Relaxed structures: PdN2

In PdN2, every N atom was replaced by C, O or Bi. Each began in the structure of PdN2, and the atoms and the lattice relaxed within its symmetry.

PdN2 (Pa-3), relaxed in SCAN+rVV10 (VASP):
{"group": "Pa-3", "cell": {"a": 4.895}, "sites": [["N", "8c", 0.0751, 0.5751, 0.9249], ["Pd", "4a", 0, 0, 0]]}

PdC2 (Pa-3), unstable to distortion according to a learned potential, relaxed in PBEsol (VASP):
{"group": "Pa-3", "cell": {"a": 4.924}, "sites": [["C", "8c", 0.0787, 0.5787, 0.9213], ["Pd", "4a", 0, 0, 0]]}

PdC2 (Pa-3), unstable to distortion according to a learned potential, relaxed in SCAN+rVV10 (VASP):
{"group": "Pa-3", "cell": {"a": 4.946}, "sites": [["C", "8c", 0.0775, 0.5775, 0.9225], ["Pd", "4a", 0, 0, 0]]}

PdC2 (Pa-3), unstable to distortion according to a learned potential, relaxed in LDA (SIESTA):
{"group": "Pa-3", "cell": {"a": 4.89}, "sites": [["C", "8c", 0.0803, 0.5803, 0.9197], ["Pd", "4a", 0, 0, 0]]}

PdO2 (Pa-3), relaxed in PBEsol (VASP):
{"group": "Pa-3", "cell": {"a": 5.071}, "sites": [["O", "8c", 0.0828, 0.5828, 0.9172], ["Pd", "4a", 0, 0, 0]]}

PdO2 (Pa-3), relaxed in SCAN+rVV10 (VASP):
{"group": "Pa-3", "cell": {"a": 5.081}, "sites": [["O", "8c", 0.0834, 0.5834, 0.9166], ["Pd", "4a", 0, 0, 0]]}

PdO2 (Pa-3), relaxed in LDA (SIESTA):
{"group": "Pa-3", "cell": {"a": 5.014}, "sites": [["O", "8c", 0.0831, 0.5831, 0.9169], ["Pd", "4a", 0, 0, 0]]}

PdBi2 (Pa-3), relaxed in SCAN+rVV10 (VASP):
{"group": "Pa-3", "cell": {"a": 6.707}, "sites": [["Bi", "8c", 0.1302, 0.6302, 0.8698], ["Pd", "4a", 0, 0, 0]]}

PdBi2 (Pa-3), relaxed in LDA (SIESTA):
{"group": "Pa-3", "cell": {"a": 6.697}, "sites": [["Bi", "8c", 0.1318, 0.6318, 0.8682], ["Pd", "4a", 0, 0, 0]]}

PdC2 (Pa-3), held on the lattice of PdN2, relaxed in r2SCAN (VASP):
{"group": "Pa-3", "cell": {"a": 5.033}, "sites": [["C", "8c", 0.0762, 0.5762, 0.9238], ["Pd", "4a", 0, 0, 0]]}

PdC2 (Pa-3), held on the lattice of PdN2, relaxed in PBEsol (VASP):
{"group": "Pa-3", "cell": {"a": 4.838}, "sites": [["C", "8c", 0.0799, 0.5799, 0.9201], ["Pd", "4a", 0, 0, 0]]}

PdC2 (Pa-3), held on the lattice of PdN2, relaxed in SCAN+rVV10 (VASP):
{"group": "Pa-3", "cell": {"a": 4.849}, "sites": [["C", "8c", 0.079, 0.579, 0.921], ["Pd", "4a", 0, 0, 0]]}

PdC2 (Pa-3), held on the lattice of PdN2, relaxed in LDA (SIESTA):
{"group": "Pa-3", "cell": {"a": 4.778}, "sites": [["C", "8c", 0.0817, 0.5817, 0.9183], ["Pd", "4a", 0, 0, 0]]}
